Relaxed crystal structures

BiCd4O(BO3)3 (Cm), relaxed in PBE:
{"group": "Cm", "cell": {"a": 8.116, "b": 16.05, "c": 3.568, "beta": 100.3}, "sites": [["Bi", "2a", 0, 0, 0], ["Cd", "4b", 0.1426, 0.3855, 0.3246], ["Cd", "4b", 0.2671, 0.18, 0.6493], ["B", "2a", 0.3796, 0, 0.7035], ["B", "4b", 0.4489, 0.3003, 0.0816], ["O", "2a", 0.2065, 0, 0.5929], ["O", "2a", 0.8137, 0, 0.4157], ["O", "4b", 0.0881, 0.1471, 0.0894], ["O", "4b", 0.2933, 0.3232, 0.8805], ["O", "4b", 0.4652, 0.2266, 0.2825], ["O", "4b", 0.4633, 0.0755, 0.7574]]}

Tl3BO3 (P63/m), relaxed in PBE:
{"group": "P6_3/m", "cell": {"a": 9.425, "c": 3.908}, "sites": [["Tl", "6h", 0.3548, 0.3042, 0.25], ["B", "2c", "1/3", "2/3", 0.25], ["O", "6h", 0.4355, 0.599, 0.25]]}

Ba3(BO3)P (P63/mmc), relaxed in PBE:
{"group": "P6_3/mmc", "cell": {"a": 5.542, "c": 13.644}, "sites": [["Ba", "2b", 0, 0, 0.25], ["Ba", "4f", "2/3", "1/3", 0.0986], ["P", "2a", 0, 0, 0], ["B", "2c", "1/3", "2/3", 0.25], ["O", "6h", 0.4788, 0.9576, 0.25]]}

BaPb(BO3)2 (R-3), relaxed in PBE:
{"group": "R-3", "cell": {"a": 5.163, "c": 18.455}, "sites": [["Pb", "3a", 0, 0, 0], ["Ba", "3b", 0, 0, 0.5], ["B", "6c", 0, 0, 0.2668], ["O", "18f", 0.2854, 0.0384, 0.2627]]}

Rb3BO3 (P63/m), relaxed in PBE:
{"group": "P6_3/m", "cell": {"a": 8.711, "c": 5.307}, "sites": [["Rb", "6h", 0.3887, 0.3294, 0.25], ["B", "2c", "1/3", "2/3", 0.25], ["O", "6h", 0.5066, 0.6932, 0.25]]}

Cs3BO3 (P63/m), relaxed in PBE:
{"group": "P6_3/m", "cell": {"a": 9.051, "c": 5.582}, "sites": [["Cs", "6h", 0.3792, 0.3228, 0.25], ["B", "2c", "1/3", "2/3", 0.25], ["O", "6h", 0.4974, 0.6856, 0.25]]}

Cs3BO3 (C2/m), no spin, relaxed in PBE:
{"group": "C2/m", "cell": {"a": 10.489, "b": 6.322, "c": 10.859, "beta": 98.36}, "sites": [["Cs", "4i", 0.0108, 0, 0.2572], ["Cs", "4i", 0.325, 0, 0.9087], ["Cs", "4i", 0.3365, 0, 0.5682], ["B", "4i", 0.3435, 0, 0.2592], ["O", "4i", 0.4394, 0, 0.1811], ["O", "8j", 0.204, 0.3083, 0.7004]]}

RbNa2BO3 (Pmmn), relaxed in PBE:
{"group": "Pmmn", "origin": 1, "cell": {"a": 6.198, "b": 5.737, "c": 5.63}, "sites": [["Rb", "2b", 0, 0.5, 0.3953], ["Na", "4f", 0.2309, 0, 0.1342], ["B", "2a", 0, 0, 0.7124], ["O", "2a", 0, 0, 0.4656], ["O", "4e", 0, 0.2093, 0.8429]]}

Rb3BO3 (P21/m), no spin, relaxed in PBE:
{"group": "P2_1/m", "cell": {"a": 6.493, "b": 6.16, "c": 7.446, "beta": 92.78}, "sites": [["Rb", "2e", 0.0449, 0.25, 0.3122], ["Rb", "2e", 0.6069, 0.25, 0.5173], ["Rb", "2e", 0.6506, 0.25, 0.9735], ["B", "2e", 0.1863, 0.25, 0.7383], ["O", "2e", 0.9702, 0.25, 0.7175], ["O", "4f", 0.2966, 0.0531, 0.7439]]}

Cs3BO3 (P-1), no spin, relaxed in PBE:
{"group": "P-1", "cell": {"a": 6.066, "b": 7.102, "c": 9.31, "alpha": 90.93, "beta": 95.62, "gamma": 112.42}, "sites": [["Cs", "2i", 0.431, 0.3881, 0.72], ["Cs", "2i", 0.8478, 0.175, 0.0292], ["Cs", "2i", 0.8345, 0.1738, 0.447], ["B", "2i", 0.7228, 0.8856, 0.7233], ["O", "2i", 0.9449, 0.0527, 0.7476], ["O", "2i", 0.5731, 0.8231, 0.8336], ["O", "2i", 0.6527, 0.7796, 0.587]]}

Rb3BO3 (P-1), relaxed in PBE:
{"group": "P-1", "cell": {"a": 5.658, "b": 6.266, "c": 9.165, "alpha": 90.17, "beta": 96.98, "gamma": 107.16}, "sites": [["Rb", "2i", 0.4423, 0.3709, 0.7142], ["Rb", "2i", 0.8369, 0.1739, 0.0358], ["Rb", "2i", 0.8275, 0.1832, 0.4438], ["B", "2i", 0.7292, 0.8975, 0.7232], ["O", "2i", 0.9421, 0.0856, 0.7485], ["O", "2i", 0.5735, 0.827, 0.8328], ["O", "2i", 0.6724, 0.778, 0.5872]]}

Cs3BO3 (Cc), no spin, relaxed in PBE:
{"group": "Cc", "cell": {"a": 6.065, "b": 13.168, "c": 9.255, "beta": 95.26}, "sites": [["Cs", "4a", 0.94, 0.9423, 0.997], ["Cs", "4a", 0.9728, 0.3264, 0.2463], ["Cs", "4a", 0.9537, 0.3461, 0.6668], ["B", "4a", -0.0076, 0.188, -0.0694], ["O", "4a", 0.1293, 0.2741, -0.0481], ["O", "4a", 0.8558, 0.1585, 0.0375], ["O", "4a", 0.9927, 0.1324, 0.8015]]}

Ba3(BO3)As (P63/mmc), relaxed in PBE:
{"group": "P6_3/mmc", "cell": {"a": 5.564, "c": 13.966}, "sites": [["Ba", "2b", 0, 0, 0.25], ["Ba", "4f", "2/3", "1/3", 0.102], ["As", "2a", 0, 0, 0], ["B", "2c", "1/3", "2/3", 0.25], ["O", "6h", 0.4783, 0.9566, 0.25]]}

Ba3SbBO3 (P63/mmc), relaxed in PBE:
{"group": "P6_3/mmc", "cell": {"a": 5.623, "c": 14.677}, "sites": [["Ba", "2b", 0, 0, 0.25], ["Ba", "4f", "2/3", "1/3", 0.1094], ["Sb", "2a", 0, 0, 0], ["B", "2c", "1/3", "2/3", 0.25], ["O", "6h", 0.4771, 0.9542, 0.25]]}
